Relaxed structures from a DFT study of Ni on Si's site at the 30° Shockley partial in Si (Fd-3m)

They can include metastable forms and reference structures, such as a clean host or a free molecule. Learned potentials proposed many of the starting structures, and made any amorphous part.

The defect in the perfect supercell (NiSi575, charge +2), relaxed in r2SCAN:
576
Lattice="20.0042 -18.8602 0 20.0042 18.8602 0 0 0 15.3993" pbc="T T T"
Si 20.005 -16.501 0.001
Si 22.229 -15.716 0
Si 15.56 -13.358 0
Si 22.228 -13.358 -0.001
Si 17.784 -12.573 0
Si 24.453 -12.573 -0.001
Si 11.114 -10.216 0
Si 17.783 -10.215 -0.001
Si 13.337 -9.431 0
Si 20.007 -9.428 0
Si 26.68 -9.429 -0.001
Si 13.336 -7.072 0
Si 20.006 -7.071 -0.001
Si 8.89 -6.288 0
Si 15.56 -6.287 0
Si 22.231 -6.284 -0.001
Si 8.89 -3.93 0
Si 15.559 -3.928 0
Si 22.226 -3.927 -0.001
Si 35.565 -3.923 0.006
Si 31.118 -3.161 0.002
Si 4.446 -3.144 0
Si 11.113 -3.145 0
Si 17.781 -3.142 0
Si 24.448 -3.14 0
Si 4.444 -0.786 0
Si 11.112 -0.787 0
Si 17.781 -0.784 0
Si 24.448 -0.783 0
Si 37.786 -0.782 0.002
Si 0.003 0.002 0
Si 6.668 -0.002 0
Si 13.335 -0.002 -0.001
Si 20.003 0.001 0
Si 26.669 0.002 0
Si 33.343 -0.002 0.004
Si 6.667 2.357 0
Si 13.335 2.357 0
Si 20.004 2.358 0.001
Si 26.671 2.359 0
Si 33.342 2.361 0
Si 8.89 3.14 -0.001
Si 15.557 3.141 0
Si 22.226 3.144 0
Si 28.894 3.141 0.001
Si 35.565 3.142 0.001
Si 8.889 5.5 0
Si 15.56 5.501 0.001
Si 22.227 5.501 0.001
Si 28.896 5.501 0
Si 11.112 6.28 -0.002
Si 17.782 6.284 0.001
Si 24.449 6.287 0.001
Si 31.118 6.285 0
Si 11.112 8.643 0.001
Si 17.785 8.641 0
Si 24.449 8.644 0.001
Si 20.006 9.429 0.001
Si 26.672 9.428 0
Si 20.003 11.786 0.001
Si 26.671 11.786 0.001
Si 22.227 12.574 0.001
Si 22.226 14.931 0.001
Si 17.787 15.722 0.001
Si 18.895 -15.714 1.926
Si 18.895 -13.357 1.925
Si 25.56 -13.361 1.925
Si 14.449 -12.574 1.925
Si 21.118 -12.572 1.924
Si 14.449 -10.215 1.924
Si 21.118 -10.215 1.924
Si 27.783 -10.219 1.926
Si 10.002 -9.431 1.925
Si 16.672 -9.429 1.925
Si 23.343 -9.429 1.924
Si 10.001 -7.073 1.925
Si 16.672 -7.071 1.924
Si 23.35 -7.073 1.917
Si 30.009 -7.076 1.922
Si 12.225 -6.288 1.925
Si 18.895 -6.284 1.925
Si 25.579 -6.283 1.919
Si 32.222 -6.277 1.896
Si 5.555 -3.931 1.925
Si 12.224 -3.93 1.925
Si 18.893 -3.927 1.925
Si 25.562 -3.928 1.922
Si 32.234 -3.924 1.928
Si 7.779 -3.145 1.925
Si 14.447 -3.144 1.924
Si 21.115 -3.141 1.925
Si 27.782 -3.141 1.927
Si 34.454 -3.138 1.929
Si 1.11 -0.785 1.926
Si 7.778 -0.787 1.925
Si 14.447 -0.786 1.925
Si 21.115 -0.784 1.925
Si 27.784 -0.785 1.923
Si 34.456 -0.781 1.929
Si 3.334 0 1.925
Si 10.001 -0.002 1.924
Si 16.669 0.001 1.925
Si 23.337 0.002 1.925
Si 30.007 -0.009 1.925
Si 36.678 0.004 1.927
Si 3.333 2.357 1.925
Si 10 2.356 1.924
Si 16.669 2.359 1.926
Si 23.337 2.359 1.926
Si 30.01 2.354 1.921
Si 36.677 2.361 1.927
Si 5.556 3.142 1.925
Si 12.223 3.14 1.924
Si 18.892 3.143 1.926
Si 25.559 3.144 1.926
Si 32.23 3.142 1.926
Si 12.222 5.5 1.925
Si 18.893 5.501 1.926
Si 25.56 5.501 1.926
Si 32.231 5.502 1.925
Si 7.778 6.284 1.925
Si 14.439 6.293 1.915
Si 21.115 6.286 1.926
Si 27.783 6.285 1.926
Si 21.115 8.643 1.926
Si 27.784 8.643 1.926
Si 14.445 8.66 1.922
Si 10.001 9.427 1.924
Si 16.668 9.432 1.919
Si 23.338 9.43 1.926
Si 16.656 11.785 1.926
Si 23.335 11.786 1.926
Si 18.884 12.579 1.917
Si 25.559 12.572 1.926
Si 18.892 14.933 1.927
Si 21.117 15.718 1.925
Si 22.227 -15.716 3.85
Si 22.227 -13.359 3.85
Si 17.784 -12.571 3.85
Si 24.449 -12.575 3.849
Si 11.115 -10.216 3.85
Si 17.784 -10.214 3.849
Si 24.449 -10.218 3.849
Si 13.338 -9.43 3.85
Si 20.007 -9.428 3.849
Si 26.672 -9.432 3.849
Si 13.338 -7.072 3.85
Si 20.011 -7.072 3.846
Si 26.675 -7.075 3.847
Si 15.561 -6.286 3.85
Si 22.236 -6.285 3.846
Si 28.895 -6.285 3.848
Si 8.889 -3.931 3.85
Si 15.559 -3.928 3.85
Si 22.229 -3.929 3.849
Si 28.898 -3.93 3.848
Si 4.445 -3.144 3.85
Si 11.112 -3.145 3.849
Si 24.451 -3.142 3.849
Si 4.444 -0.787 3.85
Si 11.112 -0.787 3.849
Si 24.45 -0.786 3.849
Si 6.667 -0.002 3.85
Si 13.334 -0.001 3.849
Si 26.672 0 3.85
Si 6.666 2.355 3.85
Si 13.334 2.357 3.849
Si 26.673 2.357 3.849
Si 8.889 3.14 3.849
Si 15.553 3.149 3.846
Si 28.896 3.138 3.849
Si 8.889 5.497 3.849
Si 15.554 5.511 3.847
Si 28.898 5.498 3.848
Si 11.11 6.283 3.849
Si 17.778 6.288 3.848
Si 31.119 6.286 3.85
Si 11.11 8.64 3.849
Si 13.329 9.433 3.846
Si 20.001 9.432 3.849
Si 13.341 11.785 3.842
Si 19.993 11.787 3.849
Si 15.554 12.58 3.849
Si 22.219 12.575 3.847
Si 20.005 -16.501 3.85
Si 15.561 -13.357 3.85
Si 8.888 -6.288 3.851
Si 35.566 -3.923 3.853
Si 17.781 -3.141 3.85
Si 31.117 -3.141 3.854
Si 17.78 -0.782 3.851
Si 31.122 -0.784 3.851
Si 37.788 -0.782 3.852
Si 0.002 0.002 3.851
Si 20.003 0.002 3.85
Si 33.343 0.004 3.852
Si 20.003 2.359 3.851
Si 33.343 2.361 3.851
Si 22.226 3.144 3.851
Si 35.565 3.146 3.851
Si 22.226 5.501 3.851
Si 24.449 6.286 3.851
Si 17.779 8.645 3.851
Si 24.448 8.644 3.851
Si 26.672 9.427 3.851
Si 26.669 11.785 3.852
Si 22.225 14.931 3.851
Si 17.783 15.721 3.852
Si 18.894 -15.715 5.775
Si 18.894 -13.358 5.775
Si 25.56 -13.362 5.774
Si 14.45 -12.571 5.775
Si 21.116 -12.573 5.774
Si 14.45 -10.214 5.775
Si 21.116 -10.216 5.774
Si 27.782 -10.219 5.773
Si 10.003 -9.432 5.775
Si 16.673 -9.428 5.774
Si 23.339 -9.43 5.773
Si 10.002 -7.074 5.775
Si 16.676 -7.071 5.774
Si 23.341 -7.074 5.773
Si 30.007 -7.076 5.771
Si 12.225 -6.288 5.774
Si 18.9 -6.284 5.774
Si 25.562 -6.285 5.772
Si 32.221 -6.281 5.775
Si 5.554 -3.931 5.775
Si 12.224 -3.93 5.774
Si 18.894 -3.927 5.774
Si 25.563 -3.93 5.774
Si 32.233 -3.927 5.777
Si 7.778 -3.146 5.775
Si 14.447 -3.143 5.774
Si 21.117 -3.142 5.774
Si 27.784 -3.142 5.774
Si 34.453 -3.139 5.777
Si 1.112 -0.784 5.775
Si 7.777 -0.788 5.774
Si 14.446 -0.785 5.774
Si 21.116 -0.785 5.774
Si 27.786 -0.786 5.774
Si 34.454 -0.782 5.776
Si 3.334 0 5.775
Si 10 -0.003 5.774
Si 16.666 0.005 5.774
Si 23.339 0 5.774
Si 30.006 0 5.775
Si 36.676 0.003 5.776
Si 3.334 2.357 5.774
Si 10 2.354 5.774
Si 16.666 2.367 5.774
Si 23.339 2.357 5.774
Si 30.009 2.358 5.775
Si 36.676 2.361 5.775
Si 5.556 3.142 5.774
Si 12.222 3.14 5.774
Si 18.89 3.146 5.775
Si 25.561 3.143 5.774
Si 32.231 3.145 5.775
Si 12.222 5.498 5.774
Si 18.89 5.504 5.775
Si 25.562 5.5 5.775
Si 32.231 5.503 5.775
Si 7.778 6.284 5.773
Si 14.441 6.289 5.774
Si 21.113 6.288 5.775
Si 27.786 6.281 5.775
Si 14.445 8.646 5.775
Si 21.111 8.645 5.775
Si 27.785 8.64 5.775
Si 9.999 9.427 5.772
Si 16.665 9.433 5.775
Si 23.335 9.43 5.775
Si 16.666 11.788 5.777
Si 23.327 11.787 5.776
Si 18.887 12.578 5.776
Si 25.553 12.572 5.775
Si 18.893 14.934 5.776
Si 21.116 15.719 5.776
Si 20.005 -16.501 7.7
Si 22.227 -15.717 7.699
Si 15.561 -13.357 7.7
Si 22.227 -13.359 7.699
Si 17.784 -12.571 7.7
Si 24.449 -12.575 7.698
Si 11.115 -10.216 7.7
Si 17.784 -10.214 7.7
Si 24.449 -10.218 7.697
Si 13.338 -9.43 7.7
Si 20.007 -9.428 7.699
Si 26.671 -9.432 7.696
Si 13.338 -7.072 7.699
Si 20.01 -7.071 7.701
Si 26.673 -7.076 7.697
Si 8.888 -6.288 7.699
Si 15.561 -6.286 7.699
Si 22.235 -6.284 7.7
Si 28.892 -6.285 7.692
Si 8.889 -3.931 7.699
Si 15.559 -3.928 7.699
Si 22.228 -3.928 7.699
Si 28.897 -3.93 7.7
Si 35.565 -3.924 7.701
Si 4.444 -3.144 7.7
Si 11.112 -3.145 7.699
Si 17.781 -3.141 7.698
Si 24.45 -3.142 7.698
Si 31.116 -3.142 7.699
Si 4.444 -0.787 7.7
Si 11.112 -0.787 7.699
Si 17.781 -0.782 7.698
Si 24.45 -0.785 7.699
Si 31.122 -0.785 7.7
Si 37.788 -0.783 7.7
Si 0.002 0.002 7.7
Si 6.667 -0.002 7.699
Si 13.334 -0.002 7.699
Si 20.003 0.001 7.698
Si 26.672 0 7.698
Si 33.342 0.003 7.7
Si 6.666 2.355 7.699
Si 13.334 2.357 7.699
Si 20.003 2.359 7.699
Si 26.673 2.358 7.7
Si 33.343 2.361 7.7
Si 8.889 3.14 7.698
Si 15.553 3.148 7.702
Si 22.226 3.144 7.698
Si 28.897 3.137 7.702
Si 35.565 3.146 7.7
Si 8.888 5.497 7.698
Si 15.555 5.509 7.702
Si 22.226 5.501 7.699
Si 28.898 5.497 7.702
Si 11.11 6.282 7.698
Si 17.778 6.289 7.702
Si 24.449 6.286 7.699
Si 31.119 6.286 7.7
Si 11.109 8.639 7.696
Si 17.778 8.646 7.7
Si 24.448 8.643 7.699
Si 13.328 9.431 7.702
Si 20 9.432 7.702
Si 26.672 9.427 7.699
Si 13.338 11.784 7.71
Si 19.99 11.787 7.705
Si 26.669 11.785 7.698
Si 15.552 12.579 7.705
Si 22.217 12.575 7.704
Si 22.225 14.931 7.7
Si 17.782 15.72 7.701
Si 18.895 -15.715 9.624
Si 18.895 -13.357 9.624
Si 25.559 -13.362 9.622
Si 14.449 -12.574 9.625
Si 21.119 -12.572 9.624
Si 14.449 -10.215 9.625
Si 21.118 -10.215 9.624
Si 27.782 -10.221 9.619
Si 10.002 -9.431 9.624
Si 16.672 -9.429 9.624
Si 23.342 -9.429 9.623
Si 10.001 -7.073 9.624
Si 16.672 -7.071 9.624
Si 23.346 -7.073 9.628
Si 30.003 -7.078 9.618
Si 12.225 -6.288 9.624
Si 18.895 -6.284 9.624
Si 25.574 -6.283 9.624
Si 5.555 -3.931 9.624
Si 12.224 -3.93 9.624
Si 18.893 -3.927 9.623
Si 25.561 -3.928 9.625
Si 32.232 -3.928 9.627
Si 7.779 -3.145 9.624
Si 14.447 -3.144 9.624
Si 21.115 -3.141 9.623
Si 27.781 -3.14 9.62
Si 34.453 -3.14 9.625
Si 1.11 -0.785 9.625
Si 7.778 -0.787 9.624
Si 14.447 -0.786 9.624
Si 21.115 -0.784 9.623
Si 27.783 -0.784 9.625
Si 34.455 -0.783 9.623
Si 3.334 0 9.624
Si 10.001 -0.003 9.624
Si 16.669 0 9.623
Si 23.337 0.002 9.623
Si 30.008 -0.012 9.627
Si 36.677 0.003 9.624
Si 3.333 2.357 9.624
Si 10 2.356 9.623
Si 16.67 2.359 9.623
Si 23.337 2.359 9.623
Si 30.011 2.353 9.63
Si 36.677 2.361 9.624
Si 5.556 3.141 9.623
Si 12.223 3.139 9.624
Si 18.892 3.143 9.623
Si 25.56 3.144 9.624
Si 32.23 3.142 9.625
Si 12.222 5.498 9.622
Si 18.893 5.501 9.624
Si 25.561 5.501 9.624
Si 32.231 5.502 9.625
Si 7.777 6.283 9.622
Si 14.439 6.29 9.633
Si 21.115 6.286 9.624
Si 27.784 6.285 9.624
Si 21.116 8.643 9.624
Si 27.784 8.643 9.624
Si 14.445 8.656 9.625
Si 9.999 9.425 9.62
Si 16.666 9.431 9.632
Si 23.338 9.43 9.624
Si 16.647 11.785 9.633
Si 23.335 11.786 9.624
Si 18.878 12.578 9.637
Si 25.559 12.572 9.624
Si 18.891 14.933 9.626
Si 21.116 15.718 9.626
Si 32.215 -6.281 9.655
Si 20.005 -16.501 11.549
Si 22.229 -15.716 11.549
Si 15.56 -13.358 11.55
Si 22.228 -13.358 11.549
Si 17.784 -12.573 11.549
Si 24.453 -12.573 11.548
Si 11.114 -10.216 11.55
Si 17.783 -10.215 11.549
Si 24.45 -10.216 11.549
Si 13.337 -9.431 11.549
Si 20.007 -9.428 11.549
Si 26.678 -9.43 11.545
Si 13.336 -7.072 11.549
Si 20.006 -7.071 11.549
Si 8.89 -6.288 11.549
Si 15.56 -6.287 11.549
Si 22.231 -6.284 11.548
Si 28.92 -6.278 11.547
Si 8.89 -3.93 11.549
Si 15.559 -3.928 11.549
Si 22.226 -3.927 11.549
Si 35.56 -3.927 11.55
Si 4.446 -3.144 11.55
Si 11.113 -3.145 11.549
Si 17.781 -3.142 11.549
Si 24.448 -3.14 11.548
Si 4.444 -0.786 11.549
Si 11.112 -0.787 11.549
Si 17.781 -0.784 11.549
Si 24.448 -0.783 11.548
Si 37.785 -0.784 11.549
Si 0.002 0.001 11.55
Si 6.668 -0.002 11.549
Si 13.335 -0.002 11.549
Si 20.003 0.001 11.548
Si 26.67 0.002 11.548
Si 33.342 -0.003 11.549
Si 6.666 2.357 11.548
Si 13.335 2.357 11.549
Si 20.004 2.358 11.549
Si 26.671 2.359 11.549
Si 8.889 3.139 11.549
Si 15.557 3.141 11.549
Si 22.226 3.144 11.549
Si 28.894 3.141 11.549
Si 35.565 3.142 11.549
Si 8.888 5.498 11.547
Si 15.56 5.5 11.549
Si 22.227 5.501 11.549
Si 28.896 5.501 11.55
Si 11.111 6.276 11.548
Si 17.782 6.284 11.549
Si 24.449 6.287 11.549
Si 31.118 6.285 11.549
Si 11.109 8.637 11.542
Si 24.449 8.644 11.549
Si 20.006 9.429 11.55
Si 26.672 9.428 11.549
Si 20.003 11.786 11.549
Si 26.671 11.786 11.549
Si 22.226 12.574 11.549
Si 22.226 14.931 11.55
Si 26.681 -7.077 11.558
Si 28.892 -3.925 11.551
Si 31.119 -3.168 11.556
Si 31.124 -0.79 11.561
Si 33.342 2.36 11.55
Si 17.785 8.641 11.55
Si 13.322 9.432 11.57
Si 13.281 11.8 11.636
Si 15.53 12.579 11.581
Si 17.784 15.719 11.551
Si 18.893 -15.721 13.475
Si 18.891 -13.36 13.474
Si 25.565 -13.352 13.473
Si 14.449 -12.574 13.475
Si 21.117 -12.574 13.474
Si 14.448 -10.215 13.474
Si 21.115 -10.216 13.474
Si 27.787 -10.203 13.472
Si 10.002 -9.432 13.474
Si 16.672 -9.43 13.474
Si 23.342 -9.429 13.473
Si 10.001 -7.073 13.474
Si 16.672 -7.071 13.474
Si 23.34 -7.073 13.473
Si 30.099 -7.046 13.456
Si 12.225 -6.288 13.474
Si 18.895 -6.285 13.474
Si 25.567 -6.282 13.473
Ni 32.228 -6.269 13.481
Si 32.225 -4.002 13.484
Si 5.556 -3.93 13.474
Si 12.224 -3.929 13.474
Si 18.892 -3.927 13.474
Si 25.558 -3.925 13.473
Si 34.446 -3.166 13.478
Si 7.779 -3.145 13.474
Si 14.447 -3.144 13.474
Si 21.115 -3.142 13.474
Si 27.779 -3.139 13.473
Si 1.112 -0.783 13.475
Si 7.778 -0.787 13.474
Si 14.447 -0.786 13.474
Si 21.114 -0.784 13.474
Si 27.779 -0.782 13.474
Si 34.441 -0.788 13.476
Si 3.337 0.002 13.474
Si 10.001 -0.003 13.474
Si 16.669 0 13.474
Si 23.337 0.002 13.474
Si 30.003 -0.004 13.475
Si 36.673 -0.01 13.475
Si 3.336 2.361 13.474
Si 10.001 2.357 13.474
Si 16.67 2.359 13.474
Si 23.337 2.359 13.474
Si 30.007 2.36 13.475
Si 36.67 2.355 13.475
Si 5.561 3.146 13.474
Si 12.223 3.139 13.474
Si 18.893 3.143 13.474
Si 25.559 3.144 13.474
Si 32.23 3.141 13.475
Si 12.224 5.5 13.473
Si 18.894 5.5 13.475
Si 25.56 5.501 13.475
Si 32.23 5.502 13.475
Si 7.79 6.291 13.473
Si 14.447 6.278 13.474
Si 21.116 6.286 13.475
Si 27.783 6.285 13.474
Si 14.454 8.639 13.474
Si 21.117 8.643 13.475
Si 27.784 8.643 13.474
Si 10.027 9.441 13.47
Si 16.674 9.427 13.475
Si 23.339 9.429 13.474
Si 16.674 11.783 13.476
Si 23.336 11.786 13.475
Si 18.898 12.576 13.475
Si 25.56 12.572 13.474
Si 18.892 14.932 13.475
Si 21.118 15.719 13.475
Si 13.305 11.817 15.321
Si 24.451 -10.215 15.397
Si 26.69 -7.075 15.383
Si 28.934 -6.278 15.385
Si 28.893 -3.925 15.395
Si 31.124 -0.785 15.391
Si 13.325 9.443 15.375
Si 15.548 12.583 15.38
